Relaxed structures: amorphous SiO2/HfO2 with an oxide layer of 50% Po and 50% Ra

Each slab has the added oxide between SiO2 below and HfO2 above. Learned potentials melted, quenched and relaxed it. DFT then relaxed only its middle, for up to 12 steps.

A slab (Hf24O108Po4Ra4Si24), relaxed in r2SCAN:
164
Lattice="10.5 0 0 0 10.5 0 0 0 30" pbc="T T F"
O 4.016 4.548 5.312
O 1.372 5.433 5.431
O 9.2 5.596 5.384
O 5.059 8.904 5.393
O 6.581 5.103 5.518
O 3.246 7.139 5.492
O 7.426 7.683 5.557
O 7.062 10.428 5.63
O 5.934 2.507 5.676
O 8.515 2.015 5.779
O 2.529 9.743 5.77
Si 2.9 5.617 5.899
O 0.161 3.307 5.952
Si 5.436 4.038 5.983
Si 7.759 6.128 5.966
O 0.315 0.647 6.082
Si 0.003 4.905 6.105
Si 3.629 8.592 6.063
Si 6.535 8.962 6.059
Si 7.073 1.446 6.209
Si 9.963 1.967 6.482
Si 1.467 10.311 6.855
O 2.956 5.472 7.525
O 5.168 4.098 7.599
O 7.894 6.068 7.577
O 0.84 8.974 7.573
O 10.377 5.223 7.704
O 3.792 8.636 7.699
O 6.391 8.9 7.698
O 7.075 1.338 7.828
O 2.117 0.875 7.929
O 9.82 1.981 8.102
O 5.305 6.587 8.058
Si 4.356 5.309 8.323
O 4.625 1.343 8.407
Si 5.158 8.145 8.441
Si 9.157 5.873 8.557
O 9.747 7.289 9.035
Si 3.22 0.997 9.142
Si 6.113 1.544 9.102
Si 0.318 8.487 9.071
Si 10.418 2.458 9.544
O 1.042 3.68 9.521
O 3.757 4.796 9.745
O 6.584 2.988 9.794
O 8.519 5.064 9.781
O 1.704 8.008 9.766
O 5.377 8.174 10.005
O 3.286 10.129 10.015
O 10.128 9.587 10.058
O 3.107 2.273 10.152
Si 2.554 3.783 10.245
O 6.256 0.42 10.253
O 0.701 1.301 10.326
O 9.138 2.802 10.524
Si 7.821 3.77 10.494
Si 2.505 8.927 10.822
Si 0.246 0.043 11.248
Si 5.045 7.859 11.55
O 2.216 4.351 11.73
O 3.439 7.927 11.665
O 1.532 9.723 11.83
Si 6.492 10.487 11.816
O 7.377 4.404 11.937
O 5.559 6.38 11.972
Po 0.339 5.076 12.116
O 7.963 10.002 12.101
O 0.598 6.995 12.213
O 5.543 9.204 12.31
O 10.151 0.72 12.571
O 6.017 1.289 12.683
Si 6.118 5.07 12.792
O 5.105 3.815 13.029
Si 5.305 2.324 13.731
O 0.66 5.153 14.05
Po 8.977 10.45 14.062
O 6.548 5.676 14.238
O 9.693 8.622 14.208
O 3.911 1.712 14.25
Hf 0.743 7.358 14.385
O 2.457 8.169 14.635
Po 3.706 10.058 14.626
O 6.362 2.529 14.978
O 10.395 0.693 15.372
O 5.634 10.141 15.545
Ra 10.054 4.113 16.239
Po 5.774 5.551 16.179
O 0.242 6.75 16.164
Hf 6.77 1.266 16.49
O 3.177 10.029 16.499
O 8.134 10.303 16.506
O 5.46 7.48 16.707
O 7.596 5.424 16.781
Hf 9.928 0.67 17.334
O 8.411 2.175 17.362
O 0.87 2.02 17.504
Ra 8.519 7.808 17.528
Hf 4.973 9.438 17.552
O 5.361 1.05 17.831
Ra 1.905 7.381 18.187
O 10.365 9.546 18.526
O 6.489 3.672 18.757
O 3.567 9.211 18.888
O 6.455 9.189 18.879
O 10.131 3.937 19.023
O 3.101 3.177 19.186
O 3.992 5.911 19.33
Hf 1.169 2.456 19.425
Hf 8.252 2.877 19.419
O 9.737 1.347 19.625
Hf 5.056 2.489 19.551
O 9.038 6.535 19.834
O 6.997 1.498 20.121
O 1.639 0.748 20.318
O 1.44 6.022 20.337
Ra 6.418 6.191 20.42
Hf 10.302 10.05 20.522
O 4.636 0.819 20.576
Hf 3.058 4.809 20.584
Hf 10.149 5.219 20.66
Hf 3.183 9.929 20.704
Hf 6.515 10.132 20.664
O 8.414 9.355 21.045
O 1.306 3.6 21.145
O 4.836 3.742 21.127
O 8.488 3.874 21.118
O 1.382 8.889 21.119
O 4.952 8.851 21.224
O 3.149 4.967 22.792
O 6.651 4.968 22.791
O 10.149 4.967 22.791
O 3.148 10.219 22.804
O 6.651 10.218 22.801
O 10.147 10.219 22.806
O 3.149 2.438 22.991
O 6.646 2.44 22.992
O 10.147 2.44 22.992
O 3.149 7.693 22.996
O 6.648 7.692 22.995
O 10.149 7.692 22.996
Hf 1.399 3.553 23.273
Hf 4.898 3.553 23.275
Hf 8.397 3.554 23.274
Hf 1.399 8.807 23.288
Hf 4.899 8.805 23.286
Hf 8.398 8.806 23.287
Hf 3.148 0.97 24.386
Hf 6.648 0.968 24.385
Hf 10.147 0.972 24.387
Hf 3.148 6.215 24.378
Hf 6.648 6.215 24.378
Hf 10.148 6.214 24.378
O 1.398 4.919 24.748
O 4.899 4.919 24.748
O 8.401 4.92 24.748
O 1.398 2.115 24.803
O 4.896 2.113 24.806
O 8.396 2.115 24.804
O 1.398 7.359 24.807
O 4.897 7.359 24.808
O 8.396 7.36 24.807
O 1.399 10.173 24.763
O 4.902 10.171 24.76
O 8.396 10.173 24.762

A slab (Hf24O108Po4Ra4Si24), relaxed in r2SCAN:
164
Lattice="10.5 0 0 0 10.5 0 0 0 30" pbc="T T F"
O 6.726 3.791 5.217
O 4.233 2.712 5.287
O 1.91 1.123 5.676
O 9.252 4.657 5.713
Si 5.255 3.833 5.902
O 4.84 5.424 5.88
O 0.233 6.815 6.03
O 0.331 9.541 6.052
Si 3.357 1.663 6.203
Si 7.985 3.82 6.245
O 4.16 0.255 6.431
O 8.543 8.26 6.505
O 8.288 2.269 6.563
Si 10.364 5.351 6.668
Si 10.164 8.204 6.665
Si 1.011 0.326 6.777
O 1.026 4.237 6.811
O 6.202 9.382 6.904
O 4.175 7.852 7.037
Si 4.406 6.244 7.246
Si 4.647 9.438 7.284
O 10.489 1.35 7.483
O 2.946 2.609 7.484
O 5.408 3.419 7.498
O 7.623 4.59 7.635
O 3.037 5.492 7.637
Si 7.622 9.087 7.558
Si 8.918 1.454 7.801
Si 2.288 4.052 7.812
O 8.337 10.475 7.895
O 1.908 10.267 8.002
O 9.9 5.67 8.2
O 10.433 8.205 8.279
Si 6.268 4.406 8.488
O 5.475 5.844 8.455
O 4.267 9.809 8.825
O 7.386 8.302 8.943
O 8.599 2.178 9.199
Si 10.288 6.881 9.206
O 1.811 3.947 9.343
Si 2.734 9.937 9.348
O 6.484 3.682 9.898
O 1.131 6.513 9.991
O 2.323 8.582 10.071
O 2.612 0.693 10.338
O 9.103 7.002 10.334
Si 7.773 2.825 10.426
Si 7.895 8.069 10.445
Si 1.966 4.268 10.902
Si 2.34 7.217 11.018
O 8.537 9.392 11.172
O 8.552 3.966 11.269
O 2.864 5.588 11.302
O 6.609 7.567 11.295
O 7.353 1.584 11.387
O 4.81 1.729 11.466
Si 3.221 1.498 11.585
O 2.695 2.998 11.561
O 0.577 4.139 11.73
O 3.935 7.772 11.735
O 5.708 9.93 12.019
Si 5.404 8.32 12.117
Si 6.043 1.017 12.19
O 1.328 7.509 12.305
Si 9.641 4.232 12.431
O 10.401 0.212 12.566
Si 9.13 9.688 12.644
O 2.838 0.726 12.971
O 9.733 5.74 13.087
Si 0.114 7.115 13.281
O 9.548 8.306 13.364
Po 4.812 5.263 13.492
O 9.333 3.116 13.58
O 6.224 1.552 13.723
O 5.647 7.97 13.699
O 7.997 10.225 13.68
Po 0.973 1.187 14.015
O 3.52 3.797 14.031
O 3.389 6.392 14.45
Hf 8.125 1.761 14.645
O 0.851 7.071 14.745
Po 1.716 5.048 14.844
Po 3.174 8.702 14.8
O 5.92 4.864 15.026
Hf 6.694 9.262 15.089
O 1.699 10.223 15.227
O 9.87 0.973 15.308
O 4.728 9.762 15.524
Ra 4.648 2.314 15.889
O 7.658 7.965 16.016
O 7.407 2.812 16.099
O 7.375 0.336 16.238
O 0.031 4.993 16.201
O 2.66 4.728 16.605
O 2.763 7.985 16.657
Ra 10.063 9 16.796
Ra 7.772 5.387 16.914
Hf 7.552 1.695 17.884
Hf 1.097 5.244 17.857
O 9.04 2.835 18.27
O 4.388 9.724 18.404
O 6.088 2.879 18.54
Hf 3.607 7.924 18.465
O 10.431 6.778 18.574
O 5.393 6.989 18.729
O 0.852 3.67 18.896
O 2.444 6.192 19.23
O 9.86 10.472 19.198
O 6.854 0.212 19.29
O 2.089 8.704 19.653
O 8.047 4.74 20.009
Hf 4.873 0.017 20.1
O 2.942 0.777 20.081
Hf 9.693 3.415 20.093
Hf 0.856 7.061 20.315
O 7.857 8.372 20.336
Ra 2.997 3.533 20.377
Hf 6.383 7.066 20.427
Hf 1.171 10.478 20.412
Hf 6.606 3.436 20.47
Hf 8.403 10.28 20.515
O 8.132 2.043 20.636
O 5.153 8.662 20.943
O 0.259 1.761 20.98
O 5.255 1.862 20.995
O 0.151 5.226 20.969
O 5.471 5.162 20.969
O 10.494 8.817 21.053
O 1.428 3.49 22.61
O 6.678 3.492 22.609
O 1.425 6.98 22.611
O 6.677 6.982 22.611
O 1.424 10.481 22.607
O 6.673 10.486 22.606
O 4.15 3.482 22.81
O 9.399 3.484 22.804
O 4.148 6.98 22.81
O 9.398 6.983 22.807
O 4.145 10.478 22.804
O 9.397 10.484 22.798
Hf 0.011 1.734 23.09
Hf 5.259 1.73 23.091
Hf 0.014 5.233 23.094
Hf 5.265 5.232 23.097
Hf 0.011 8.733 23.09
Hf 5.26 8.73 23.093
Hf 2.675 3.48 24.197
Hf 7.926 3.482 24.194
Hf 2.674 6.978 24.199
Hf 7.926 6.983 24.196
Hf 2.673 10.476 24.194
Hf 7.925 10.482 24.189
O 1.377 1.734 24.563
O 3.818 1.725 24.617
O 6.629 1.736 24.563
O 9.07 1.73 24.614
O 1.381 5.233 24.572
O 3.824 5.228 24.623
O 6.632 5.235 24.573
O 9.073 5.231 24.617
O 1.377 8.73 24.566
O 3.819 8.73 24.621
O 6.629 8.737 24.564
O 9.07 8.736 24.615

A slab (Hf24O108Po4Ra4Si24), relaxed in r2SCAN:
164
Lattice="10.5 0 0 0 10.5 0 0 0 30" pbc="T T F"
O 2.177 1.953 5.03
O 4.917 3.121 5.292
O 10.025 1.533 5.448
O 7.594 2.522 5.544
O 1.139 9.95 5.55
O 7.888 10.375 5.677
Si 1.027 1.058 5.808
Si 3.613 2.255 5.803
O 4.228 0.771 5.977
Si 8.544 1.323 6.093
Si 6.32 3.353 6.129
O 6.665 4.953 6.136
O 7.317 7.693 6.074
O 0.892 7.412 6.289
O 9.104 5.886 6.41
O 3.289 8.769 6.428
O 0.946 4.78 6.631
Si 1.653 8.799 6.597
Si 7.544 6.204 6.717
Si 7.343 9.203 6.677
Si 0.102 6.146 6.938
Si 4.272 9.977 6.946
O 3.107 3.1 7.103
O 5.803 9.532 7.069
O 1.308 1.248 7.414
O 6.145 2.661 7.607
Si 2.081 4.221 7.638
O 8.712 1.345 7.737
O 3.034 5.487 7.994
O 8.376 9.32 7.957
O 1.35 9.315 8.139
O 3.615 0.023 8.331
O 7.179 6.339 8.295
Si 2.012 0.276 8.525
O 10.498 6.438 8.518
Si 8.544 0.18 8.861
O 1.373 3.635 8.948
Si 5.964 2.937 9.219
O 5.151 4.331 9.153
Si 4.054 5.49 9.24
O 4.794 6.919 9.151
Si 6.354 6.856 9.578
O 9.878 10.48 9.729
O 7.278 0.309 9.835
O 1.81 1.177 9.899
O 5.032 1.879 10.014
O 7.423 3.021 9.956
Si 10.351 6.633 10.128
O 6.599 8.344 10.123
Si 1.112 2.678 10.204
O 10.03 2.684 10.504
O 0.28 8.133 10.584
O 3.345 5.4 10.666
O 8.855 6.465 10.704
O 0.751 5.586 10.946
O 6.45 5.858 10.859
Si 7.106 9.628 10.937
Si 10.068 9.518 11.034
Si 8.52 2.858 11.171
O 1.907 3.333 11.492
Si 2.114 5.005 11.647
O 8.54 9.245 11.569
Po 4.278 0.839 11.666
Si 7.82 5.763 11.779
O 8.409 4.26 11.992
O 5.929 10.053 11.988
O 0.545 10.21 12.093
O 8.427 1.647 12.225
O 4.886 2.345 12.806
O 2.399 5.7 13.029
O 7.454 6.423 13.168
Ra 4.823 7.323 13.235
O 3.463 10.111 13.38
Po 10.367 1.2 13.456
O 9.273 10.13 14.03
Ra 0.308 6.956 14.294
Si 4.853 2.609 14.461
Si 2.93 0.201 14.81
O 4.268 4.075 14.817
Po 7.556 0.435 14.908
O 1.337 0.559 14.866
O 6.348 2.394 15.016
O 3.824 1.528 15.071
O 9.112 1.955 15.197
O 1.168 3.574 15.294
O 5.806 8.935 15.343
Ra 6.974 4.966 15.802
O 8.708 6.905 15.824
O 3.042 9.752 16.139
O 0.284 8.695 16.264
Hf 2.822 4.1 16.381
O 2.143 6.02 16.356
Hf 10.369 2.943 16.597
O 8.153 10.161 16.616
Hf 8.973 8.271 17.104
Po 5.068 8.994 17.2
O 8.91 4.031 17.323
O 2.595 2.256 17.387
O 4.668 3.649 17.506
Hf 1.274 9.958 17.477
O 5.456 0.426 17.619
O 0.223 1.339 17.774
O 1.099 4.139 18.01
O 6.886 8.248 18.111
Hf 1.605 6.273 18.295
O 2.197 8.319 18.416
Hf 4.256 1.855 18.486
O 9.881 6.702 18.475
O 6.888 5.249 18.574
O 10.077 9.421 18.562
O 3.377 5.618 18.715
Ra 8.09 1.009 19.04
O 2.548 0.405 19.07
Hf 8.732 5.009 19.156
Hf 1.337 2.338 19.284
Hf 5.067 4.72 19.304
O 5.949 2.77 19.638
O 3.167 3.001 19.839
O 9.932 3.127 19.766
O 4.771 9.185 20.02
Hf 6.479 8.165 20.2
Hf 9.93 8.292 20.253
O 5.247 6.5 20.412
O 8.338 6.712 20.448
O 1.301 6.89 20.408
Hf 2.685 8.824 20.353
O 8.158 9.283 20.475
O 0.968 9.497 20.842
O 8.206 4.329 21.163
O 1.25 4.294 21.383
O 4.744 4.303 21.364
O 1.22 1.85 21.506
O 4.732 1.82 21.713
O 8.2 1.861 21.66
Hf 6.451 3.111 21.801
Hf 3.004 3.273 21.904
Hf 9.979 3.27 21.854
O 2.984 7.674 22.218
O 6.486 7.673 22.212
O 9.998 7.67 22.217
Hf 1.256 6.137 22.416
Hf 4.756 6.14 22.415
Hf 8.261 6.138 22.415
O 10.005 5.147 22.922
O 3.005 5.151 22.913
O 6.506 5.154 22.912
O 2.989 10.245 22.895
O 6.495 10.246 22.883
O 9.989 10.241 22.898
Hf 1.235 0.843 23.442
Hf 4.736 0.846 23.432
Hf 8.237 0.845 23.443
O 2.995 2.181 23.597
O 6.493 2.181 23.599
O 9.996 2.177 23.615
Hf 2.992 8.577 24.023
Hf 6.493 8.582 24.018
Hf 9.995 8.573 24.025
O 1.246 7.322 24.162
O 4.745 7.326 24.156
O 8.246 7.328 24.153
O 1.241 9.763 24.743
O 4.748 9.768 24.735
O 8.235 9.766 24.744

A slab (Hf24O108Po4Ra4Si24), relaxed in r2SCAN:
164
Lattice="10.5 0 0 0 10.5 0 0 0 30" pbc="T T F"
O 7.251 0.693 5.374
O 0.292 7.362 5.405
O 4.544 0.043 5.457
O 1.915 9.595 5.529
O 9.718 9.804 5.489
O 3.735 7.748 5.599
O 5.562 2.706 5.847
O 0.119 4.393 5.822
Si 5.759 1.071 6.011
Si 0.486 8.895 5.974
Si 3.477 9.357 5.98
Si 8.717 0.44 6.106
O 9.642 1.796 6.104
O 4.323 5.068 6.104
Si 0.344 5.976 6.301
Si 3.5 6.407 6.561
Si 5.507 4.121 6.719
Si 10.071 3.192 6.816
O 1.92 6.02 6.779
O 6.832 5.11 6.851
O 9.479 6.137 7.231
O 5.866 0.78 7.607
O 8.721 3.647 7.581
O 0.529 8.757 7.608
O 3.595 9.379 7.608
O 8.28 10.356 7.577
Si 8.234 5.179 7.718
O 0.654 3.058 8.033
O 4.152 6.838 7.988
O 6.113 8.684 7.994
O 5.189 3.599 8.227
Si 6.819 10.139 8.26
Si 4.563 8.34 8.412
O 0.574 0.648 8.604
Si 0.458 9.596 8.98
O 7.801 5.829 9.171
Si 0.353 2.063 9.339
O 9.286 1.902 9.73
Si 5.463 3.586 9.81
O 9.664 9.126 9.829
O 6.947 10.36 9.829
O 4.141 8.634 9.897
O 6.912 2.941 10.034
O 1.656 9.178 10.023
O 5.567 5.164 10.304
Si 6.844 6.16 10.469
O 2.324 6.633 10.538
Si 2.745 8.186 10.647
O 1.209 2.413 10.652
O 6.14 7.59 10.735
Si 8.226 2.421 10.789
O 4.384 2.983 10.809
Si 9.745 8.904 11.446
Si 7.132 10.246 11.418
O 8.925 3.673 11.485
Po 3.286 5.027 11.684
O 7.642 1.262 11.811
O 7.659 5.86 11.826
Si 5.143 8.282 11.942
O 8.181 9.123 11.903
O 10.294 7.521 12.002
O 3.475 8.448 12.08
O 5.729 9.81 12.088
O 0.015 10.183 12.087
Si 1.216 2.444 12.329
O 1.774 3.999 12.601
Si 8.439 4.686 12.627
O 10.206 2.22 12.971
O 1.982 1.283 13.136
O 5.406 7.302 13.163
Po 5.691 2.771 13.288
O 4.595 4.531 13.265
O 2.72 6.25 13.334
O 7.293 3.874 13.534
O 9.575 5.32 13.543
Hf 0.733 6.611 13.616
Po 0.039 0.386 14.017
O 0.59 8.515 14.301
Ra 7.795 7.867 14.54
O 8.077 0.191 14.659
Hf 4.359 6.253 14.701
O 4.974 2.861 15.134
O 5.385 10.499 15.255
O 0.905 6.225 15.49
Si 6.889 0.305 15.823
O 5.483 7.35 15.788
O 3.063 8.691 15.994
O 3.602 5.295 16.176
Ra 2.823 1.416 16.329
Hf 1.104 8.343 16.341
O 7.005 1.82 16.399
O 1.173 3.465 16.383
Si 5.902 3.041 16.547
O 6.481 4.502 16.514
O 9.438 8.079 16.526
O 0.757 10.245 16.748
Ra 9.101 3.55 16.755
Hf 4.923 9.022 16.878
O 7.035 9.613 16.918
Hf 1.853 5.119 17.021
O 4.938 2.66 17.762
O 1.443 7.029 17.799
O 8.964 5.953 18.236
O 9.242 0.975 18.299
Po 8.498 7.977 18.287
O 4.511 10.495 18.344
O 5.053 8.039 18.586
O 1.676 1.753 18.831
Hf 0.53 0.118 18.877
O 1.923 4.883 19.041
Ra 5.087 5.349 19.084
O 7.725 3.444 19.158
O 10.172 8.606 19.22
O 2.11 9.144 19.287
Hf 4.892 1.628 19.642
Hf 1.393 7.182 19.785
Hf 8.639 1.808 19.968
Hf 8.712 4.974 20.042
Hf 3.977 9.072 19.973
O 10.113 3.338 20.149
O 3.707 3.123 20.201
Hf 1.702 3.239 20.206
O 6.737 1.112 20.389
O 3.284 7.096 20.441
O 7.112 6.005 20.499
O 10.39 6.124 20.548
O 3.591 0.481 20.583
O 10.307 0.727 20.585
O 5.128 4.577 22.149
O 1.629 9.83 22.148
O 8.625 9.829 22.147
O 1.628 4.579 22.151
O 8.625 4.58 22.152
O 5.126 9.826 22.15
O 1.628 1.856 22.344
O 5.127 1.853 22.345
O 8.626 1.855 22.343
O 1.626 7.104 22.342
O 5.127 7.102 22.344
O 8.626 7.104 22.343
Hf 3.376 0.739 22.635
Hf 6.876 0.739 22.634
Hf 10.377 0.742 22.631
Hf 3.375 5.988 22.633
Hf 6.876 5.988 22.635
Hf 10.376 5.99 22.635
Hf 1.628 3.324 23.735
Hf 5.128 3.323 23.733
Hf 8.627 3.324 23.735
Hf 1.628 8.575 23.731
Hf 5.127 8.572 23.733
Hf 8.627 8.575 23.731
O 3.378 4.615 24.106
O 6.874 4.615 24.107
O 10.377 4.618 24.108
O 3.376 9.865 24.107
O 6.877 9.866 24.106
O 10.376 9.868 24.101
O 3.377 2.174 24.162
O 6.878 2.174 24.16
O 10.377 2.176 24.159
O 3.376 7.424 24.157
O 6.877 7.424 24.16
O 10.377 7.427 24.159

A slab (Hf24O108Po4Ra4Si24), relaxed in r2SCAN:
164
Lattice="10.5 0 0 0 10.5 0 0 0 30" pbc="T T F"
O 6.674 5.241 5.29
O 9.338 4.465 5.43
O 5.724 2.921 5.534
O 8.583 6.984 5.519
O 5.652 0.36 5.663
O 3.814 4.537 5.745
O 0.932 2.723 5.806
O 0.122 8.522 5.761
O 7.84 9.416 5.758
Si 8.158 5.497 5.919
O 5.369 8.294 5.91
O 1.144 0.239 6.004
Si 5.435 4.437 5.989
O 3.397 1.702 6.097
O 3.029 6.829 6.126
Si 9.041 8.372 6.176
Si 5.002 1.686 6.28
Si 6.322 9.556 6.324
Si 0.051 3.935 6.384
Si 1.845 1.586 6.507
O 1.177 5.092 6.606
Si 1.333 9.261 6.608
Si 2.759 5.348 6.708
Si 4.019 7.942 6.742
O 2.973 9.179 6.651
O 8.157 5.403 7.547
O 5.596 4.886 7.551
O 5.412 1.902 7.825
O 9.838 3.473 7.779
O 8.956 8.503 7.797
O 6.14 9.698 7.942
O 1.737 1.59 8.126
O 4.577 7.365 8.178
O 0.969 8.95 8.165
O 3.217 5.222 8.29
Si 8.679 4.283 8.597
Si 4.744 5.787 8.604
Si 9.995 9.21 8.81
O 9.903 0.354 8.859
O 7.448 3.324 9.055
Si 6.179 2.348 9.186
Si 0.863 1.178 9.461
Si 6.023 9.986 9.502
O 6.701 0.933 9.813
O 9.261 4.913 9.949
O 4.524 9.925 10.136
O 5.132 2.962 10.236
O 4.979 5.553 10.156
O 6.979 8.915 10.242
O 1.239 2.522 10.296
O 10.212 8.526 10.271
O 1.219 0.079 10.635
O 9.151 2.524 11.059
Si 4.727 4.245 11.134
O 2.501 8.499 11.247
Si 0.945 9.083 11.25
Si 9.504 4.083 11.339
O 7.201 6.56 11.413
Si 3.955 9.235 11.514
O 3.174 4.041 11.552
Si 6.711 8.072 11.596
Si 1.705 3.267 11.697
O 0.518 4.401 11.791
O 5.121 8.146 11.921
Po 8.577 0.772 11.959
O 5.798 4.531 12.33
O 8.489 4.597 12.481
Si 7.115 5.437 12.616
O 0.292 8.84 12.707
O 7.738 8.784 12.68
O 3.841 10.252 12.761
O 6.928 1.288 12.9
O 1.675 2.302 12.957
O 9.684 1.066 13.501
Po 9.147 7.66 13.691
O 7.311 6.316 13.969
Po 2.511 6.764 13.963
O 4.704 2.74 14.262
O 1.733 4.952 14.29
O 4.205 5.811 14.402
Si 3.634 10.004 14.389
Hf 0.864 1.468 14.649
Hf 6.233 1.671 14.743
O 3.733 8.438 14.741
O 2.093 10.432 14.753
Hf 3.387 3.932 15.069
O 8.889 8.796 15.206
O 4.761 0.2 15.314
O 7.332 3.119 15.565
O 1.963 2.638 15.713
O 1.543 7.203 15.783
O 9.872 1.218 16.139
O 7.066 0.483 16.268
Ra 5.989 6.171 16.442
O 4.067 4.369 16.816
Hf 8.917 9.988 16.906
Po 2.166 8.714 16.992
Hf 8.542 2.644 17.067
O 9.945 3.95 17.385
O 4.478 8.429 17.535
O 0.177 9.238 17.536
Hf 5.611 10.029 17.548
O 7.451 8.846 17.818
Ra 2.144 3.134 18.232
O 4.186 0.787 18.278
O 8.397 0.948 18.406
O 7.635 3.854 18.474
O 8.971 6.79 18.463
O 2.273 7.631 18.7
Hf 9.21 4.918 19.083
O 5.832 6.948 19.393
O 5.951 9.87 19.628
O 0.661 1.139 19.664
Hf 7.643 7.681 19.658
Hf 3.996 7.657 19.877
O 0.311 4.058 19.964
Hf 7.598 0.697 20.203
Ra 5.588 4.353 20.153
Hf 4.319 0.725 20.287
Ra 0.57 9.013 20.318
O 6.002 1.805 20.425
O 8.187 5.923 20.718
O 3.393 6.072 20.745
O 3.073 2.227 20.821
O 8.36 9.329 20.755
O 3.342 9.402 20.768
O 8.758 2.255 20.882
Hf 0.311 2.397 20.969
O 4.592 0.61 22.485
O 9.844 0.618 22.49
O 4.586 4.113 22.48
O 9.837 4.127 22.487
O 4.593 7.608 22.488
O 9.845 7.632 22.497
O 2.062 0.616 22.682
O 7.313 0.617 22.686
O 2.057 4.116 22.673
O 7.309 4.122 22.68
O 2.063 7.619 22.685
O 7.315 7.621 22.692
Hf 3.173 2.367 22.962
Hf 8.422 2.371 22.967
Hf 3.177 5.865 22.963
Hf 8.427 5.871 22.976
Hf 3.178 9.366 22.969
Hf 8.431 9.371 22.981
Hf 0.59 0.62 24.075
Hf 5.839 0.614 24.073
Hf 0.589 4.12 24.07
Hf 5.835 4.115 24.068
Hf 0.595 7.621 24.08
Hf 5.84 7.614 24.076
O 4.538 2.366 24.439
O 9.789 2.378 24.441
O 4.542 5.859 24.442
O 9.796 5.875 24.45
O 4.543 9.363 24.446
O 1.733 2.37 24.492
O 6.98 2.367 24.492
O 1.739 5.865 24.491
O 6.985 5.864 24.501
O 1.738 9.371 24.497
O 6.985 9.367 24.503
O 9.795 9.379 24.461

A slab (Hf24O108Po4Ra4Si24), relaxed in r2SCAN:
164
Lattice="10.5 0 0 0 10.5 0 0 0 30" pbc="T T F"
O 9.456 5.36 5.343
O 4.896 7.964 5.338
O 6.75 5.894 5.364
O 4.37 0.25 5.639
O 0.571 7.324 5.639
O 1.628 4.806 5.725
O 2.514 9.02 5.74
O 4.18 5.397 5.797
Si 5.356 6.507 5.957
O 6.089 2.103 6.105
O 3.513 2.834 6.084
Si 0.357 5.767 6.078
Si 4.083 9.208 6.063
O 0.042 10.028 6.093
Si 8.049 5.33 6.169
Si 1.043 8.726 6.299
Si 3.06 4.377 6.397
Si 4.574 1.642 6.457
O 7.927 3.803 6.678
O 8.487 1.21 6.875
Si 7.349 2.369 7.086
Si 9.803 0.37 7.297
O 8.207 6.273 7.49
O 5.62 6.753 7.54
O 4.476 9.098 7.644
O 0.142 5.611 7.699
O 1.114 8.47 7.892
O 0.369 1.413 8.001
O 2.906 4.525 8.021
O 4.504 1.344 8.062
O 9.441 9.755 8.426
Si 4.758 7.742 8.478
O 6.78 2.412 8.622
Si 9.351 6.058 8.604
O 3.315 7.041 8.644
Si 0.017 8.71 9.049
Si 5.607 1.471 9.243
Si 3.033 5.562 9.235
O 9.622 7.415 9.399
Si 0.595 1.703 9.653
O 9.382 4.93 9.756
O 6.219 0.094 9.865
O 5.428 8.105 9.877
O 0.805 3.252 10.066
O 4.346 5.175 10.116
O 1.627 5.664 10.061
O 1.96 0.998 10.183
O 0.685 9.142 10.405
O 4.956 2.245 10.501
Si 0.342 4.731 10.488
O 9.781 1.233 10.553
Si 5.547 9.428 10.832
O 3.99 9.962 11.031
Si 2.741 0.403 11.475
O 7.359 2.591 11.492
Si 4.888 5.419 11.629
Si 5.758 2.591 11.864
O 6.156 6.362 11.868
O 0.109 5.267 12.008
Po 1.406 8.065 12.006
O 6.36 9.117 12.175
Po 8.783 1.485 12.331
O 5.221 4.008 12.358
O 3.529 5.992 12.354
O 1.828 9.958 12.443
O 3.123 1.572 12.543
O 9.712 3.121 12.849
O 10.213 8.275 13.018
O 5.626 1.511 13.054
Si 9.7 4.75 13.303
O 8.293 5.501 13.538
Po 6.891 7.337 13.589
Si 4.162 1.218 13.768
Si 3.545 6.388 13.923
O 2.568 7.707 13.959
O 4.091 10.206 14.273
O 5.068 6.637 14.391
O 0.109 4.795 14.613
Si 10.142 8.73 14.637
O 2.843 5.348 14.913
O 8.686 9.338 14.857
O 0.869 9.715 15.011
O 3.971 2.061 15.108
O 8.962 2.235 15.482
O 10.13 7.371 15.543
Hf 2.793 9.141 15.583
Ra 1.018 2.057 15.866
Hf 1.169 6.029 15.909
O 7.011 7.377 15.95
O 4.664 8.885 16.342
Hf 5.057 0.584 16.517
O 6.215 2.279 16.565
O 6.892 10.306 16.567
O 2.922 0.214 16.82
Ra 4.317 4.091 16.808
Ra 8.362 4.987 16.757
O 2.119 7.627 16.764
Hf 8.017 1.496 16.937
Hf 8.296 8.695 16.957
O 1.097 4.756 17.296
Hf 5.489 7.571 17.585
O 9.309 10.45 17.601
O 6.16 5.626 18.095
O 9.078 7.189 18.062
O 3.932 6.339 18.291
O 4.739 1.093 18.475
O 1.24 1.386 18.54
O 8.508 2.696 18.527
O 6.918 8.465 18.491
Hf 2.825 0.213 18.938
O 3.815 8.791 18.962
Po 2.347 7.375 19.12
Hf 10.232 0.081 19.401
O 1.369 9.417 19.413
O 3.975 3.736 19.459
Ra 1.244 3.785 20.012
Hf 5.123 5.427 19.981
Hf 8.479 7.365 20.021
O 9.184 9.154 20.138
Hf 4.959 2.171 20.226
O 6.366 3.782 20.301
Hf 8.093 2.79 20.498
O 3.207 1.256 20.639
O 6.79 1.321 20.637
O 9.944 6.227 20.628
O 9.865 1.612 20.664
O 3.272 6.295 20.679
O 6.648 6.544 20.67
O 1.35 4.924 22.343
O 4.857 4.924 22.345
O 8.351 4.921 22.347
O 1.35 10.173 22.343
O 4.86 10.173 22.344
O 8.351 10.172 22.347
O 1.35 2.197 22.536
O 4.853 2.198 22.538
O 8.35 2.196 22.544
O 1.352 7.448 22.535
O 4.855 7.448 22.539
O 8.353 7.447 22.541
Hf 3.102 1.084 22.827
Hf 6.601 1.081 22.832
Hf 10.1 1.082 22.83
Hf 3.103 6.334 22.827
Hf 6.603 6.331 22.831
Hf 10.101 6.333 22.829
Hf 1.351 3.668 23.925
Hf 4.852 3.668 23.927
Hf 8.351 3.667 23.93
Hf 1.354 8.918 23.925
Hf 4.856 8.918 23.928
Hf 8.354 8.917 23.93
O 3.101 4.96 24.297
O 6.601 4.958 24.304
O 10.1 4.96 24.301
O 3.103 10.21 24.296
O 6.603 10.208 24.306
O 10.102 10.21 24.302
O 3.1 2.52 24.351
O 6.599 2.517 24.357
O 10.102 2.519 24.354
O 3.103 7.77 24.352
O 6.604 7.767 24.356
O 10.105 7.769 24.353
